Relaxed structures from a DFT study of one Ne atom in amorphous SiOCN with 11% H (modelled as Si40O40N18C10H14)

They can include metastable forms, forms that only their symmetry keeps from distorting, and reference structures, such as a clean host or a free molecule. Many lattices were held, and may come from another functional. Learned potentials proposed many of the starting structures, and made any amorphous part.

A cell of the film with one added Ne (10 C, 14 H, 18 N, 1 Ne, 40 O and 40 Si atoms), relaxed in r2SCAN+rVV10:
123
Lattice="11.5978 0.2171 0.1081 0.2184 11.4868 0.0479 0.108 0.0469 11.7764" pbc="T T T"
O 9.176 3.056 0.115
Si 4.699 10.037 0.142
Si 2.885 4.261 0.167
Si 7.197 6.718 0.237
N 6.406 10.635 0.154
O 1.508 5.126 0.375
Si 4.391 6.963 0.357
O 4.78 1.91 0.673
N 8.318 5.529 0.761
O 11.505 2.355 0.925
Si 6.09 2.779 1.06
O 5.854 6.907 1.155
O 3.054 7.162 1.199
O 7.149 1.56 1.367
Si 0.532 5.574 1.618
O 4.056 9.757 1.615
Si 7.113 11.436 1.583
O 3.2 3.73 1.67
O 11.717 7.374 1.767
N 10.842 4.678 2.011
O 8.611 10.886 2.054
Si 9.171 5.104 2.177
O 5.798 3.83 2.291
Si 11.369 3.069 2.426
O 8.388 3.794 2.774
Si 2.78 6.876 2.761
O 10.833 9.462 2.857
O 6.127 11.241 2.871
O 1.232 2.792 3.05
Si 0.367 8.098 3.005
O 8.162 8.596 3.045
Si 2.422 3.922 3.075
C 1.603 5.515 3.09
Si 9.246 9.829 3.111
O 9.243 6.314 3.247
N 2.103 8.434 3.214
Si 3.519 9.52 3.162
O 4.623 1.948 3.324
O 4.248 6.431 3.274
H 2.478 0.384 3.428
O 10.358 2.441 3.544
H 5.865 9.211 3.527
Si 5.076 3.449 3.712
Si 4.847 0.462 3.862
Si 8.226 7.285 4.027
C 3.382 11.164 3.959
Si 8.888 2.976 4.099
C 5.025 8.844 4.123
N 3.587 4.062 4.324
N 6.838 6.355 4.431
Si 5.238 7.059 4.402
H 7.998 0.651 4.469
O 11.641 7.436 4.505
Si 0.779 5.762 4.692
O 9.351 10.33 4.675
C 8.132 1.571 5.032
N 6.148 3.581 5.039
H 3.072 11.047 5.004
H 5.086 9.368 5.087
O 5.528 0.735 5.326
N 8.749 4.255 5.296
O 11.387 4.788 5.319
Ne 0.346 11.426 5.32
O 8.833 7.915 5.383
Si 7.169 4.945 5.51
Si 3.496 5.088 5.738
H 8.929 1.344 5.758
Si 6.487 1.999 5.79
O 1.979 5.704 5.818
N 4.528 6.479 5.856
Si 9.376 9.334 5.97
Si 10.074 4.616 6.271
H 11.79 8.716 6.393
O 9.766 6.061 6.869
O 6.489 8.119 6.915
O 3.988 4.179 7
C 10.873 8.845 6.97
O 8.313 9.924 7.078
Si 5.531 6.82 7.195
C 6.701 5.359 7.349
N 6.103 2.337 7.435
O 10.155 3.457 7.441
Si 5.471 3.956 7.692
Si 10.313 7.26 7.825
H 11.055 9.585 7.761
Si 7.534 8.806 7.982
O 4.728 7.303 8.549
N 11.453 6.365 8.787
C 8.745 7.627 8.768
Si 6.644 1.648 8.931
Si 9.496 3.207 8.935
Si 7.808 5.967 8.9
H 0.778 6.538 8.863
O 8.07 2.444 9.071
H 11.558 2.157 9.321
O 5.114 4.14 9.252
O 7.359 11.635 9.251
N 6.588 9.25 9.364
C 9.036 4.831 9.721
H 9.761 10.615 9.749
Si 5.59 7.922 9.822
O 5.343 1.705 9.902
N 10.702 2.307 9.85
H 2.751 3.108 9.944
Si 10.609 5.752 10.168
C 6.594 6.372 10.31
Si 7.371 10.448 10.38
Si 9.206 8.239 10.531
C 9.235 10.087 10.549
Si 5.598 4.863 10.605
N 3.004 2.886 10.908
Si 4.192 1.584 11.046
O 11.338 4.576 11.024
O 10.355 7.153 11.017
H 2.925 11.214 11.062
N 4.67 8.466 11.154
N 3.921 11.398 11.168
Si 10.84 3.044 11.402
Si 8.302 4.29 11.375
N 4.221 5.424 11.444
N 6.663 3.774 11.466
H 9.608 10.448 11.516
O 8.097 8.15 11.762

A cell of the film with one added Ne (10 C, 14 H, 18 N, 1 Ne, 40 O and 40 Si atoms), relaxed in r2SCAN+rVV10:
123
Lattice="11.5978 0.2171 0.1081 0.2184 11.4868 0.0479 0.108 0.0469 11.7764" pbc="T T T"
O 9.171 3.062 0.15
Si 2.881 4.266 0.204
Si 4.695 10.043 0.177
N 6.403 10.641 0.192
Si 7.192 6.724 0.273
O 1.504 5.13 0.411
Si 4.386 6.97 0.394
O 4.775 1.914 0.709
N 8.312 5.535 0.797
Ne 1.026 10.679 0.949
O 11.5 2.364 0.962
Si 6.085 2.785 1.096
O 5.849 6.914 1.193
O 3.048 7.169 1.236
O 7.144 1.566 1.405
O 4.049 9.765 1.649
Si 7.108 11.442 1.621
O 3.195 3.734 1.707
Si 0.527 5.579 1.653
O 11.712 7.379 1.801
N 10.836 4.685 2.049
O 8.607 10.894 2.094
Si 9.164 5.111 2.214
O 5.792 3.835 2.326
Si 11.362 3.076 2.463
O 8.382 3.801 2.811
Si 2.774 6.881 2.798
O 10.822 9.46 2.895
O 6.121 11.248 2.909
Si 0.36 8.102 3.041
O 1.226 2.798 3.085
Si 2.416 3.927 3.111
C 1.597 5.521 3.126
O 8.152 8.606 3.087
N 2.096 8.439 3.25
Si 3.512 9.526 3.195
Si 9.239 9.837 3.152
O 9.235 6.323 3.282
O 4.242 6.437 3.311
O 4.616 1.955 3.36
H 2.471 0.39 3.456
H 5.857 9.208 3.548
O 10.351 2.448 3.581
Si 5.07 3.455 3.748
Si 4.838 0.468 3.898
C 3.373 11.171 3.991
Si 8.881 2.982 4.135
Si 8.219 7.293 4.065
C 5.02 8.85 4.153
N 3.581 4.068 4.36
Si 5.231 7.066 4.439
H 7.986 0.658 4.5
N 6.831 6.362 4.47
O 11.634 7.439 4.541
Si 0.773 5.767 4.728
O 9.353 10.339 4.716
H 3.058 11.054 5.036
C 8.123 1.577 5.065
N 6.141 3.588 5.075
H 5.091 9.381 5.113
N 8.742 4.26 5.333
O 5.519 0.742 5.363
O 11.381 4.793 5.355
O 8.829 7.922 5.422
Si 7.163 4.951 5.547
H 8.92 1.346 5.79
Si 6.479 2.005 5.826
Si 3.49 5.094 5.774
O 1.972 5.71 5.854
N 4.521 6.486 5.893
Si 9.372 9.34 6.01
Si 10.067 4.621 6.307
H 11.786 8.719 6.432
O 9.758 6.066 6.904
O 3.982 4.185 7.037
O 6.483 8.127 6.952
C 10.869 8.849 7.008
O 8.309 9.931 7.117
Si 5.525 6.827 7.231
C 6.695 5.366 7.385
N 6.097 2.344 7.471
O 10.151 3.463 7.477
Si 5.465 3.963 7.728
H 11.051 9.587 7.802
Si 10.306 7.265 7.861
Si 7.529 8.813 8.019
O 4.722 7.311 8.585
N 11.447 6.369 8.822
C 8.739 7.633 8.804
Si 7.802 5.973 8.937
H 0.772 6.542 8.896
Si 6.641 1.654 8.966
Si 9.492 3.213 8.971
O 8.067 2.449 9.105
O 5.108 4.149 9.289
O 7.353 11.64 9.287
H 11.555 2.165 9.357
N 6.583 9.257 9.402
C 9.03 4.837 9.757
H 9.757 10.622 9.787
O 5.342 1.716 9.938
N 10.698 2.314 9.886
Si 5.585 7.928 9.859
H 2.749 3.115 9.979
Si 10.603 5.759 10.204
C 6.589 6.378 10.347
Si 7.366 10.455 10.418
Si 5.593 4.869 10.642
Si 9.201 8.246 10.568
C 9.231 10.093 10.587
N 3.001 2.892 10.943
Si 4.189 1.59 11.08
O 11.332 4.583 11.061
O 10.351 7.159 11.053
H 2.932 11.214 11.065
N 4.665 8.472 11.191
N 3.923 11.403 11.195
Si 10.835 3.051 11.438
Si 8.296 4.296 11.411
N 6.657 3.78 11.503
N 4.217 5.43 11.484
H 9.604 10.453 11.554
O 8.092 8.156 11.799

A cell of the film with one added Ne (10 C, 14 H, 18 N, 1 Ne, 40 O and 40 Si atoms), relaxed in r2SCAN+rVV10:
123
Lattice="11.5815 -0.0167 -0.0418 -0.0167 11.3919 0.1708 -0.0417 0.1703 11.4235" pbc="T T T"
Si 0.806 3.094 0.306
Si 3.909 7.576 0.28
Si 6.08 5.606 0.439
O 5.464 7.094 0.458
N 6.765 2.418 0.744
Si 4.005 10.446 0.662
O 5.379 11.36 0.765
Si 5.274 1.572 0.961
Si 11.051 5.584 1.013
O 0.929 6.275 1.026
N 1.986 2.104 1.059
N 11.375 3.896 1.357
N 2.998 4.661 1.712
N 3.087 7.473 1.787
Si 7.235 3.531 2.037
O 8.84 3.622 1.959
N 6.428 5.068 2.016
Si 2.095 6.099 2.188
Si 2.865 2.972 2.311
N 10.3 6.41 2.304
H 9.281 6.454 2.316
N 3.693 10.137 2.31
H 6.188 8.209 2.419
H 11.187 1.119 2.599
Si 10.305 3.27 2.575
C 4.404 1.79 2.737
Si 3.803 8.496 2.923
N 10.551 1.679 3.172
C 5.52 7.838 3.211
Si 3.645 0.085 3.259
Si 6 6.002 3.424
O 6.923 2.967 3.513
O 1.951 3.172 3.648
O 10.457 4.272 3.837
Si 10.946 5.834 3.795
O 2.156 0.381 3.907
C 1.298 5.962 3.924
O 4.893 5.006 4.143
H 5.927 8.295 4.124
Si 5.731 2.173 4.264
N 2.854 8.468 4.315
H 7.908 7.18 4.355
O 6.426 0.741 4.597
H 8.11 5.434 4.6
C 7.386 6.253 4.61
Si 10.243 0.922 4.692
Si 1.718 4.31 4.806
O 4.322 10.745 4.753
O 8.942 11.32 4.884
O 10.208 6.473 5.076
Si 1.79 7.38 5.065
O -0.008 0.163 5.271
Si 1.593 0.13 5.424
Si 3.495 9.547 5.463
H 11.051 3.604 5.588
O 0.458 8.15 5.606
O 3.054 4.298 5.733
Si 4.633 4.543 5.696
Si 7.5 11.361 5.684
O 9.816 1.951 5.87
N 5.46 2.966 5.856
N 7.186 9.709 5.917
C 0.444 3.847 6.032
H 6.199 9.46 6.01
O 2.172 10.122 6.184
Si 10.737 7.462 6.261
O 4.569 8.727 6.344
H 0.859 2.905 6.427
Si 6.797 6.244 6.365
O 2.592 6.985 6.45
O 2.208 1.109 6.581
N 5.091 5.983 6.618
O 9.617 8.583 6.576
O 7.386 4.816 6.833
Si 4.072 7.311 7.072
Si 8.105 8.86 7.082
C 7.489 0.853 7.214
O 7.303 7.462 7.311
Si 9.221 1.708 7.364
Si 5.955 2.086 7.392
Si 0.302 4.79 7.593
C 11.091 6.43 7.732
O 4.571 1.324 7.815
O 8.975 3.181 7.895
Si 3.008 0.851 8.012
O 1.845 4.929 8.094
Si 7.786 4.185 8.239
H 10.122 6.284 8.221
O 10.491 1.19 8.35
H 0.144 6.991 8.488
O 8.215 9.731 8.465
Ne 0.237 9.861 8.451
N 4.084 7.967 8.649
O 11.366 3.66 8.666
O 3.206 10.688 8.694
O 3.905 3.849 8.815
Si 7.236 11.006 8.853
C 6.517 3.097 9.048
O 8.527 5.396 9.02
Si 2.308 3.752 9.087
O 5.75 10.311 9.057
C 1.948 1.885 9.193
Si 0.033 2.128 9.188
H 3.679 7.328 9.337
Si 4.288 9.58 9.28
Si 4.994 3.512 9.969
H 8.986 0.422 10.162
C 7.891 0.524 10.233
Si 7.519 2.353 10.559
Si 8.796 5.08 10.573
O 8.76 3.443 10.707
N 1.887 4.215 10.7
O 11.402 2.245 10.769
O 3.047 6.622 10.863
Si 2.693 1.651 10.978
N 4.306 2.259 10.988
N 4.89 4.832 11.032
N 4.034 9.292 11.007
O 10.155 5.793 11.059
O 7.518 5.777 11.238
H 7.58 11.359 11.302
Si 3.19 5.075 11.428
O 2.747 11.465 11.447

A cell of the film with one added Ne (10 C, 14 H, 18 N, 1 Ne, 40 O and 40 Si atoms), relaxed in r2SCAN+rVV10:
123
Lattice="11.5815 -0.0167 -0.0418 -0.0167 11.3919 0.1708 -0.0417 0.1703 11.4235" pbc="T T T"
Si 0.804 3.095 0.318
Si 3.909 7.576 0.291
Si 6.079 5.606 0.451
O 5.463 7.094 0.469
Si 4.002 10.446 0.672
N 6.763 2.417 0.756
O 5.376 11.361 0.775
Si 5.272 1.572 0.972
Si 11.051 5.586 1.022
O 0.929 6.276 1.035
N 1.983 2.104 1.071
N 11.374 3.898 1.37
N 2.997 4.661 1.723
N 3.086 7.473 1.798
Si 7.234 3.529 2.049
O 8.839 3.616 1.972
N 6.427 5.067 2.027
Si 2.094 6.1 2.199
Si 2.864 2.973 2.321
N 10.3 6.413 2.312
H 9.281 6.459 2.324
N 3.691 10.137 2.321
H 6.188 8.209 2.43
H 11.231 1.142 2.635
Si 10.305 3.272 2.588
C 4.402 1.79 2.748
Si 3.802 8.496 2.933
N 10.56 1.682 3.187
C 5.52 7.838 3.222
Si 3.643 0.085 3.27
Si 5.999 6.002 3.436
O 6.92 2.966 3.525
O 1.95 3.172 3.659
O 10.453 4.277 3.849
Si 10.944 5.838 3.804
O 2.153 0.381 3.918
C 1.296 5.964 3.934
H 5.926 8.295 4.135
O 4.891 5.006 4.155
Si 5.728 2.172 4.276
N 2.854 8.468 4.327
H 7.907 7.179 4.366
O 6.423 0.741 4.61
H 8.109 5.432 4.61
C 7.385 6.251 4.62
Si 10.243 0.922 4.704
Si 1.716 4.311 4.816
O 4.321 10.745 4.764
O 8.938 11.324 4.891
O 10.206 6.481 5.083
Si 1.79 7.38 5.076
O -0.009 0.159 5.282
Si 1.591 0.128 5.436
Si 3.496 9.546 5.473
H 11.051 3.599 5.597
O 0.46 8.15 5.622
O 3.052 4.298 5.744
Si 4.631 4.543 5.707
Si 7.498 11.361 5.694
O 9.816 1.947 5.885
N 5.458 2.966 5.867
N 7.187 9.708 5.927
C 0.442 3.845 6.041
H 6.199 9.459 6.02
O 2.174 10.121 6.196
Si 10.736 7.464 6.272
H 0.86 2.904 6.436
Si 6.798 6.241 6.376
O 4.571 8.727 6.355
O 2.593 6.983 6.46
O 2.204 1.108 6.593
N 5.091 5.982 6.631
O 9.618 8.587 6.589
O 7.387 4.813 6.843
Si 4.073 7.311 7.083
Si 8.105 8.859 7.094
C 7.487 0.852 7.226
O 7.304 7.46 7.321
Si 9.219 1.705 7.378
Si 5.953 2.085 7.404
Si 0.298 4.787 7.602
C 11.08 6.423 7.739
O 4.567 1.323 7.826
O 8.973 3.178 7.91
Si 3.005 0.852 8.024
O 1.84 4.93 8.105
Si 7.784 4.183 8.25
H 10.103 6.268 8.211
O 10.49 1.186 8.364
H 0.118 6.979 8.511
Ne 0.279 9.745 8.452
O 8.21 9.73 8.478
O 11.363 3.657 8.676
N 4.081 7.968 8.66
O 3.201 10.688 8.706
O 3.902 3.851 8.826
Si 7.233 11.006 8.864
O 8.522 5.395 9.031
C 6.514 3.095 9.059
Si 2.304 3.754 9.098
O 5.746 10.312 9.068
C 1.946 1.886 9.205
Si 0.032 2.127 9.2
H 3.675 7.329 9.347
Si 4.284 9.58 9.291
Si 4.991 3.512 9.979
H 8.983 0.422 10.173
C 7.888 0.524 10.244
Si 7.517 2.352 10.571
Si 8.794 5.079 10.584
O 8.757 3.443 10.719
N 1.886 4.216 10.712
O 11.399 2.249 10.781
O 3.047 6.622 10.873
Si 2.691 1.652 10.99
N 4.303 2.26 10.999
N 4.89 4.832 11.043
N 4.031 9.292 11.018
O 10.156 5.791 11.069
O 7.519 5.778 11.252
H 7.579 11.358 11.314
Si 3.189 5.075 11.439
O 2.745 11.466 11.458

A cell of the film with one added Ne (10 C, 14 H, 18 N, 1 Ne, 40 O and 40 Si atoms), relaxed in r2SCAN+rVV10:
123
Lattice="11.5815 -0.0167 -0.0418 -0.0167 11.3919 0.1708 -0.0417 0.1703 11.4235" pbc="T T T"
Si 0.805 3.098 0.296
Si 3.909 7.579 0.271
Si 6.08 5.608 0.43
O 5.463 7.096 0.449
N 6.764 2.419 0.735
Si 4.001 10.448 0.653
O 5.376 11.362 0.756
Si 5.272 1.575 0.951
N 1.985 2.108 1.05
Si 11.05 5.589 1.001
O 0.928 6.281 1.016
N 11.375 3.901 1.348
N 2.997 4.665 1.702
N 3.086 7.477 1.778
Si 7.235 3.532 2.028
O 8.84 3.621 1.951
N 6.427 5.069 2.006
Si 2.094 6.104 2.179
Si 2.864 2.977 2.3
N 10.299 6.415 2.29
H 9.279 6.458 2.302
N 3.691 10.14 2.302
H 6.19 8.211 2.409
H 11.228 1.144 2.61
Si 10.306 3.275 2.566
C 4.403 1.793 2.727
Ne 0.285 9.686 2.759
Si 3.804 8.499 2.914
N 10.56 1.685 3.165
C 5.522 7.84 3.2
Si 3.643 0.088 3.25
Si 6 6.004 3.414
O 6.922 2.969 3.504
O 1.949 3.176 3.637
O 10.455 4.28 3.827
Si 10.944 5.842 3.783
O 2.155 0.387 3.899
C 1.296 5.968 3.914
O 4.892 5.008 4.134
H 5.928 8.297 4.114
Si 5.729 2.175 4.255
H 7.908 7.18 4.344
N 2.858 8.469 4.308
O 6.424 0.743 4.588
H 8.111 5.433 4.587
C 7.386 6.253 4.598
Si 10.244 0.924 4.682
O 4.321 10.748 4.744
Si 1.716 4.314 4.795
O 8.94 11.325 4.867
O 10.205 6.485 5.062
Si 1.792 7.383 5.057
O -0.009 0.162 5.26
Si 1.592 0.132 5.415
Si 3.496 9.549 5.455
H 11.05 3.606 5.576
O 0.461 8.153 5.601
O 3.052 4.302 5.723
Si 4.632 4.546 5.686
Si 7.5 11.364 5.672
N 5.458 2.968 5.846
O 9.817 1.95 5.862
N 7.19 9.711 5.904
C 0.442 3.85 6.02
H 6.202 9.461 5.998
O 2.172 10.124 6.175
Si 10.737 7.467 6.252
O 4.572 8.731 6.336
H 0.859 2.908 6.414
Si 6.8 6.243 6.353
O 2.595 6.987 6.441
O 2.206 1.111 6.572
N 5.093 5.985 6.609
O 9.624 8.593 6.572
O 7.388 4.815 6.822
Si 4.075 7.314 7.063
Si 8.107 8.863 7.072
C 7.488 0.854 7.204
O 7.308 7.463 7.296
Si 9.221 1.708 7.356
Si 5.954 2.087 7.382
Si 0.299 4.791 7.582
C 11.082 6.428 7.72
O 4.569 1.325 7.805
O 8.975 3.18 7.889
Si 3.006 0.853 8.003
O 1.842 4.933 8.084
Si 7.785 4.185 8.229
H 10.105 6.273 8.192
O 10.492 1.189 8.341
H 0.119 6.988 8.49
O 8.211 9.732 8.457
N 4.086 7.969 8.641
O 11.364 3.66 8.655
O 3.201 10.69 8.685
O 3.903 3.853 8.805
Si 7.235 11.008 8.843
C 6.515 3.097 9.038
O 8.522 5.397 9.011
O 5.747 10.316 9.048
Si 2.306 3.755 9.077
C 1.947 1.888 9.184
Si 0.033 2.13 9.178
H 3.682 7.33 9.328
Si 4.286 9.583 9.271
Si 4.992 3.514 9.958
H 8.986 0.425 10.152
C 7.891 0.526 10.224
Si 7.518 2.354 10.551
Si 8.794 5.082 10.563
O 8.758 3.446 10.698
N 1.887 4.218 10.69
O 11.4 2.25 10.759
O 3.047 6.626 10.853
Si 2.692 1.654 10.969
N 4.304 2.262 10.979
N 4.89 4.834 11.022
O 10.156 5.794 11.047
N 4.032 9.295 10.998
O 7.52 5.78 11.233
H 7.583 11.36 11.293
Si 3.19 5.078 11.418
O 2.743 11.469 11.44

A cell of the film with one added Ne (10 C, 14 H, 18 N, 1 Ne, 40 O and 40 Si atoms), relaxed in r2SCAN+rVV10:
123
Lattice="11.5815 -0.0167 -0.0418 -0.0167 11.3919 0.1708 -0.0417 0.1703 11.4235" pbc="T T T"
Si 0.806 3.095 0.302
Si 3.911 7.575 0.277
Si 6.081 5.605 0.436
O 5.465 7.094 0.454
N 6.765 2.416 0.742
Si 4.006 10.445 0.659
O 5.38 11.359 0.762
Si 5.274 1.571 0.958
Si 11.053 5.586 1.007
O 0.932 6.274 1.02
N 1.985 2.104 1.056
N 11.376 3.898 1.355
N 2.999 4.661 1.708
N 3.088 7.474 1.783
Si 7.236 3.528 2.035
O 8.841 3.614 1.958
N 6.429 5.066 2.012
Si 2.096 6.1 2.184
Si 2.866 2.973 2.307
N 10.303 6.414 2.296
H 9.285 6.469 2.307
N 3.695 10.137 2.308
H 6.18 8.201 2.405
H 11.244 1.147 2.626
Si 10.307 3.272 2.573
C 4.404 1.79 2.733
Ne 8.582 9.282 2.671
Si 3.804 8.496 2.92
N 10.564 1.683 3.173
C 5.521 7.836 3.205
Si 3.646 0.085 3.256
Si 6.001 6.001 3.421
O 6.922 2.966 3.511
O 1.951 3.172 3.644
O 10.456 4.278 3.833
Si 10.946 5.839 3.788
O 2.156 0.381 3.904
C 1.298 5.964 3.919
O 4.894 5.003 4.14
H 5.936 8.298 4.112
Si 5.73 2.172 4.262
H 7.909 7.177 4.35
N 2.855 8.469 4.312
O 6.425 0.741 4.594
H 8.111 5.43 4.593
C 7.387 6.25 4.604
Si 10.246 0.924 4.69
Si 1.718 4.311 4.802
O 4.322 10.746 4.751
O 8.941 11.327 4.878
O 10.206 6.483 5.066
Si 1.792 7.38 5.062
O -0.006 0.161 5.267
Si 1.594 0.129 5.422
Si 3.496 9.547 5.461
H 11.052 3.603 5.582
O 0.462 8.15 5.606
O 3.054 4.298 5.729
Si 4.633 4.543 5.692
Si 7.501 11.363 5.68
O 9.819 1.95 5.871
N 5.46 2.965 5.853
N 7.191 9.709 5.91
C 0.444 3.847 6.026
H 6.203 9.458 6.001
O 2.173 10.122 6.183
Si 10.738 7.464 6.256
O 4.572 8.727 6.34
H 0.86 2.905 6.42
Si 6.801 6.24 6.36
O 2.596 6.983 6.446
O 2.209 1.11 6.578
N 5.094 5.982 6.615
O 9.624 8.59 6.578
O 7.39 4.812 6.828
Si 4.076 7.311 7.068
Si 8.108 8.86 7.078
C 7.489 0.852 7.211
O 7.309 7.46 7.302
Si 9.222 1.705 7.364
Si 5.955 2.085 7.389
Si 0.301 4.788 7.588
C 11.082 6.424 7.724
O 4.57 1.322 7.812
O 8.976 3.177 7.897
Si 3.007 0.851 8.01
O 1.843 4.93 8.091
Si 7.786 4.183 8.236
H 10.106 6.269 8.196
O 10.493 1.186 8.349
H 0.119 6.985 8.494
O 8.211 9.73 8.463
N 4.087 7.967 8.646
O 11.366 3.657 8.661
O 3.202 10.687 8.692
O 3.905 3.85 8.812
Si 7.235 11.006 8.85
C 6.516 3.095 9.045
O 8.524 5.395 9.017
Si 2.307 3.752 9.084
O 5.748 10.313 9.053
C 1.948 1.885 9.191
Si 0.034 2.126 9.185
H 3.684 7.326 9.333
Si 4.287 9.58 9.277
Si 4.993 3.511 9.965
H 8.986 0.422 10.158
C 7.891 0.523 10.231
Si 7.519 2.352 10.557
Si 8.796 5.08 10.57
O 8.759 3.444 10.705
N 1.888 4.215 10.697
O 11.402 2.247 10.766
O 3.049 6.622 10.859
Si 2.693 1.651 10.975
N 4.305 2.259 10.986
N 4.892 4.831 11.028
N 4.034 9.292 11.004
O 10.158 5.791 11.053
O 7.521 5.779 11.238
H 7.582 11.357 11.3
Si 3.191 5.075 11.425
O 2.748 11.465 11.446

A cell of the film with one added Ne (10 C, 14 H, 18 N, 1 Ne, 40 O and 40 Si atoms), relaxed in r2SCAN+rVV10:
123
Lattice="11.5815 -0.0167 -0.0418 -0.0167 11.3919 0.1708 -0.0417 0.1703 11.4235" pbc="T T T"
Si 0.796 3.095 0.283
Si 3.901 7.576 0.258
Si 6.073 5.607 0.416
O 5.455 7.095 0.436
Si 3.995 10.446 0.639
N 6.755 2.418 0.721
O 5.369 11.361 0.741
Si 5.264 1.572 0.938
N 1.976 2.104 1.037
Si 11.043 5.585 0.988
O 0.922 6.275 1.001
N 11.367 3.898 1.336
N 2.99 4.662 1.689
N 3.079 7.474 1.764
O 8.832 3.611 1.94
Si 7.227 3.529 2.015
N 6.424 5.069 1.992
Si 2.087 6.101 2.165
Si 2.857 2.974 2.287
N 10.293 6.413 2.277
H 9.274 6.461 2.288
N 3.684 10.138 2.287
H 6.18 8.211 2.396
H 11.247 1.152 2.614
Si 10.299 3.271 2.555
C 4.395 1.79 2.714
Si 3.795 8.497 2.9
Si 3.635 0.086 3.236
N 10.559 1.682 3.154
C 5.513 7.839 3.187
Si 5.994 6.003 3.401
O 6.912 2.967 3.491
O 1.942 3.173 3.624
O 10.446 4.279 3.814
Si 10.937 5.839 3.769
O 2.146 0.381 3.885
C 1.289 5.965 3.9
O 4.887 5.006 4.12
H 5.919 8.296 4.1
Si 5.721 2.172 4.242
H 7.9 7.182 4.333
N 2.847 8.469 4.293
O 6.415 0.741 4.576
H 8.104 5.435 4.576
C 7.379 6.254 4.587
Si 10.237 0.921 4.67
O 4.314 10.746 4.73
Si 1.709 4.312 4.782
O 8.93 11.325 4.855
O 10.199 6.483 5.048
Si 1.783 7.381 5.042
O -0.017 0.156 5.248
Si 1.584 0.128 5.403
Si 3.489 9.547 5.44
H 11.044 3.602 5.562
O 0.453 8.152 5.587
O 3.046 4.3 5.709
Si 4.625 4.544 5.673
Si 7.491 11.362 5.66
N 5.45 2.966 5.833
O 9.811 1.946 5.851
N 7.181 9.708 5.894
C 0.435 3.847 6.006
H 6.193 9.459 5.987
Si 10.729 7.465 6.238
O 2.167 10.121 6.163
Si 6.791 6.243 6.343
O 4.564 8.728 6.321
H 0.852 2.905 6.401
O 2.586 6.984 6.427
O 2.196 1.108 6.56
N 5.085 5.983 6.596
O 9.613 8.588 6.556
O 7.379 4.814 6.808
Si 4.066 7.312 7.049
Si 8.099 8.86 7.061
C 7.48 0.852 7.192
Si 9.212 1.706 7.344
O 7.299 7.46 7.291
Si 5.945 2.086 7.369
Si 0.291 4.789 7.568
C 11.074 6.425 7.705
O 4.56 1.323 7.792
O 8.966 3.179 7.874
Si 2.998 0.851 7.99
O 1.834 4.93 8.071
Si 7.776 4.183 8.215
H 10.096 6.27 8.175
O 10.482 1.188 8.331
O 8.205 9.731 8.445
Ne 0.224 9.853 8.435
H 0.11 6.984 8.477
O 11.356 3.658 8.642
N 4.075 7.968 8.626
O 3.195 10.689 8.673
O 3.895 3.851 8.792
Si 7.227 11.007 8.831
C 6.507 3.096 9.025
O 8.517 5.395 8.995
O 5.74 10.312 9.034
Si 2.297 3.753 9.065
C 1.938 1.886 9.171
Si 0.024 2.127 9.166
H 3.669 7.329 9.313
Si 4.278 9.581 9.258
Si 4.984 3.512 9.945
H 8.977 0.424 10.139
C 7.882 0.525 10.211
Si 7.51 2.353 10.537
Si 8.786 5.082 10.548
O 11.392 2.248 10.746
O 8.749 3.446 10.685
N 1.879 4.216 10.678
O 3.04 6.623 10.839
Si 2.683 1.652 10.956
N 4.296 2.26 10.966
N 4.883 4.832 11.009
O 10.148 5.791 11.034
N 4.025 9.292 10.984
O 7.51 5.783 11.212
H 7.573 11.359 11.28
Si 3.182 5.075 11.405
O 2.737 11.466 11.425
